Relaxed structures from a DFT study of these cases:
- bulk tetragonal (P4mm) PbTiO3; stress-free
- bulk rock-salt VN; stress-free
- a shorted capacitor of tetragonal (P4mm) PbTiO3 (001) between VN(001) electrodes; 17 cation planes thick, ending in PbO, rock-salt VN strained to fit the film, abrupt single-domain model

They can include metastable forms, forms that only their symmetry keeps from distorting, and reference structures, such as a clean host or a free molecule. Many lattices were held, and may come from another functional. Learned potentials proposed many of the starting structures, and made any amorphous part.

A periodic stack of film and electrode (10 N, 25 O, 9 Pb, 8 Ti and 10 V atoms), relaxed in r2SCAN+rVV10 with its third lattice vector free:
62
Lattice="3.8785 0 0 0 3.8785 0 0 0 48.1369" pbc="T T T"
O 1.939 0 1.535
O 0 1.939 1.535
Ti 1.939 1.939 1.941
O 1.939 1.939 3.692
Pb 0 0 4.221
O 1.939 0 5.788
O 0 1.939 5.788
Ti 1.939 1.939 6.157
O 1.939 1.939 7.918
Pb 0 0 8.422
O 1.939 0 10.001
O 0 1.939 10.001
Ti 1.939 1.939 10.357
O 1.939 1.939 12.121
Pb 0 0 12.613
O 1.939 0 14.201
O 0 1.939 14.201
Ti 1.939 1.939 14.552
O 1.939 1.939 16.318
Pb 0 0 16.803
O 1.939 0 18.395
O 0 1.939 18.395
Ti 1.939 1.939 18.743
O 1.939 1.939 20.51
Pb 0 0 20.988
O 1.939 0 22.583
O 0 1.939 22.583
Ti 1.939 1.939 22.926
O 1.939 1.939 24.695
Pb 0 0 25.162
O 1.939 0 26.761
O 0 1.939 26.761
Ti 1.939 1.939 27.096
O 1.939 1.939 28.872
Pb 0 0 29.317
O 1.939 0 30.928
O 0 1.939 30.928
Ti 1.939 1.939 31.258
O 1.939 1.939 33.063
Pb 0 0 33.407
N 1.939 0 35.95
N 0 1.939 35.95
V 0 0 36.295
V 1.939 1.939 36.307
V 1.939 0 38.172
V 0 1.939 38.172
N 0 0 38.308
N 1.939 1.939 38.283
N 1.939 0 40.343
N 0 1.939 40.343
V 1.939 1.939 40.545
V 0 0 40.895
N 1.939 1.939 42.512
N 0 0 42.857
V 1.939 0 43.147
V 0 1.939 43.147
V 0 0 44.96
N 1.939 0 45.139
N 0 1.939 45.139
V 1.939 1.939 45.734
O 1.939 1.939 47.461
Pb 0 0 48.12
